Relaxed surfaces of VTa2O6 (P42/mnm)

Miller indices refer to the conventional cell with roughly a = 4.8 Å, c = 9.2 Å. A slab's termination, or an adsorbate's site, needn't be the most stable one. Unless it was free, the lattice is the bulk crystal's, which may come from another functional.

A (110) slab (96 O, 32 Ta and 16 V atoms), relaxed in r2SCAN+rVV10:
144
Lattice="9.0881 0 0 0 13.461 0 0 0 27.7431" pbc="T T F"
O 4.544 3.365 7.439
O 4.544 10.095 7.439
O 1.515 3.365 7.503
O 7.573 3.365 7.503
O 1.515 10.095 7.503
O 7.573 10.095 7.503
Ta 2.991 3.363 8.582
Ta 6.097 3.363 8.582
Ta 2.991 10.093 8.582
Ta 6.097 10.093 8.582
O 0 1.234 8.689
O 2.925 1.305 8.658
O 6.163 1.305 8.658
V 0 3.363 8.716
O 2.926 5.422 8.663
O 6.162 5.422 8.663
O 0 5.496 8.689
O 0 7.965 8.689
O 2.925 8.035 8.658
O 6.163 8.035 8.658
V 0 10.093 8.716
O 0 12.226 8.69
O 2.926 12.153 8.663
O 6.162 12.153 8.663
V 4.544 -0.001 8.96
Ta 1.546 6.729 9.043
V 4.544 6.73 8.96
Ta 7.542 6.729 9.043
Ta 1.546 13.46 9.043
Ta 7.542 13.46 9.043
O 4.544 3.361 9.985
O 4.544 10.092 9.985
O 1.598 3.363 10.117
O 7.49 3.363 10.117
O 1.598 10.093 10.117
O 7.49 10.093 10.117
O 1.538 0.001 10.884
O 7.55 0.001 10.884
O 1.538 6.731 10.884
O 7.55 6.731 10.884
O 4.544 0 10.984
O 4.544 6.73 10.984
V 4.544 3.366 11.993
V 4.544 10.097 11.993
O 2.963 1.968 12.128
O 6.125 1.968 12.128
O 0 2.086 12.134
Ta 1.545 3.364 12.1
Ta 7.543 3.364 12.1
O 0 4.642 12.133
O 2.961 4.762 12.125
O 6.127 4.762 12.125
O 2.963 8.698 12.128
O 6.125 8.698 12.128
O 0 8.817 12.134
Ta 1.545 10.095 12.1
Ta 7.543 10.095 12.1
O 0 11.372 12.133
O 2.961 11.493 12.124
O 6.127 11.493 12.124
Ta 3.028 -0.001 12.328
Ta 6.061 -0.001 12.328
V 0 6.729 12.299
Ta 3.028 6.73 12.328
Ta 6.061 6.73 12.328
V 0 13.459 12.299
O 4.544 -0.001 13.574
O 1.603 6.728 13.633
O 4.544 6.73 13.574
O 7.485 6.728 13.633
O 1.603 13.459 13.633
O 7.485 13.459 13.633
O 1.606 3.366 14.091
O 4.544 3.369 14.051
O 7.482 3.366 14.091
O 1.606 10.096 14.091
O 4.544 10.099 14.051
O 7.482 10.096 14.091
V 0 3.364 15.412
Ta 3.12 3.364 15.43
Ta 5.968 3.364 15.43
V 0 10.094 15.412
Ta 3.12 10.094 15.43
Ta 5.968 10.094 15.43
O 0 1.27 15.59
O 2.958 1.386 15.591
O 6.13 1.386 15.591
O 2.958 5.342 15.596
O 6.13 5.342 15.596
O 0 5.459 15.593
O 0 8 15.59
O 2.958 8.117 15.591
O 6.13 8.117 15.591
O 2.958 12.072 15.596
O 6.13 12.072 15.596
O 0 12.19 15.593
Ta 1.547 0 15.698
Ta 7.541 0 15.698
Ta 1.547 6.73 15.698
V 4.544 6.727 15.727
Ta 7.541 6.73 15.698
V 4.544 13.458 15.727
O 1.529 3.365 16.847
O 7.559 3.365 16.847
O 1.529 10.095 16.847
O 7.559 10.095 16.847
O 4.544 3.365 16.867
O 4.544 10.095 16.867
O 1.581 0.002 17.634
O 7.507 0.002 17.634
O 1.581 6.733 17.634
O 7.507 6.733 17.634
O 4.544 0.003 17.757
O 4.544 6.733 17.757
Ta 1.547 3.368 18.676
Ta 7.541 3.368 18.676
Ta 1.547 10.099 18.676
Ta 7.541 10.099 18.676
V 4.544 3.366 18.838
V 4.544 10.096 18.837
O 0 2.136 19.039
O 0 4.603 19.035
O 0 8.866 19.039
O 0 11.334 19.035
V 0 0.003 19.051
O 2.92 2.053 19.086
O 6.168 2.053 19.086
O 2.922 4.682 19.084
O 6.166 4.682 19.084
V 0 6.734 19.051
O 2.92 8.784 19.086
O 6.168 8.784 19.086
O 2.922 11.413 19.084
O 6.166 11.413 19.084
Ta 3 0.003 19.176
Ta 6.088 0.003 19.176
Ta 3 6.733 19.176
Ta 6.088 6.733 19.176
O 1.522 0.002 20.25
O 4.544 0.003 20.322
O 7.566 0.002 20.25
O 1.522 6.733 20.25
O 4.544 6.733 20.322
O 7.566 6.733 20.25

A (100) slab (48 O, 16 Ta and 8 V atoms), relaxed in r2SCAN+rVV10:
72
Lattice="4.7592 0 0 0 9.0881 0 0 0 33.4998" pbc="T T F"
O 2.896 2.906 7.325
O 2.896 6.182 7.325
O 3.191 0 7.479
Ta 2.528 1.533 8.448
V 2.353 4.544 8.439
Ta 2.528 7.556 8.448
O 1.284 0 9.096
O 1.318 2.908 9.335
O 1.318 6.18 9.335
O 3.786 1.576 9.853
O 3.837 4.544 9.926
O 3.786 7.512 9.853
V 0.051 0 10.771
Ta 0.062 3.02 10.804
Ta 0.062 6.068 10.804
O 0.974 4.544 11.68
O 1.024 1.578 11.753
O 1.024 7.51 11.753
O 3.404 2.95 12.222
O 3.404 6.139 12.222
O 3.335 0 12.285
Ta 2.424 1.538 13.18
V 2.437 4.544 13.188
Ta 2.424 7.55 13.18
O 1.512 0 14.078
O 1.444 2.962 14.14
O 1.444 6.126 14.14
O 3.823 1.582 14.599
O 3.823 7.506 14.599
O 3.899 4.544 14.665
V 0.043 0 15.561
Ta 0.046 3 15.56
Ta 0.046 6.088 15.56
O 1.021 1.582 16.526
O 0.951 4.544 16.457
O 1.021 7.506 16.526
O 3.33 0 17.044
O 3.4 2.962 16.975
O 3.4 6.126 16.975
Ta 2.426 1.544 17.941
V 2.422 4.544 17.94
Ta 2.426 7.545 17.941
O 1.519 0 18.836
O 1.443 2.962 18.902
O 1.443 6.126 18.902
O 3.824 1.581 19.361
O 3.892 4.544 19.423
O 3.824 7.507 19.361
V 0.058 0 20.313
Ta 0.044 3.006 20.321
Ta 0.044 6.082 20.321
O 0.956 4.544 21.216
O 1.024 1.595 21.279
O 1.024 7.493 21.279
O 3.404 2.966 21.748
O 3.404 6.122 21.748
O 3.353 0 21.821
Ta 2.442 1.524 22.697
V 2.43 4.544 22.73
Ta 2.442 7.564 22.697
O 1.458 0 23.575
O 1.406 2.968 23.649
O 1.406 6.12 23.649
O 3.698 1.636 24.165
O 3.698 7.452 24.165
O 3.663 4.544 24.405
V 4.733 0 25.062
Ta 0.149 3.011 25.053
Ta 0.149 6.077 25.053
O 0.812 4.544 26.022
O 0.516 1.638 26.176
O 0.516 7.45 26.176
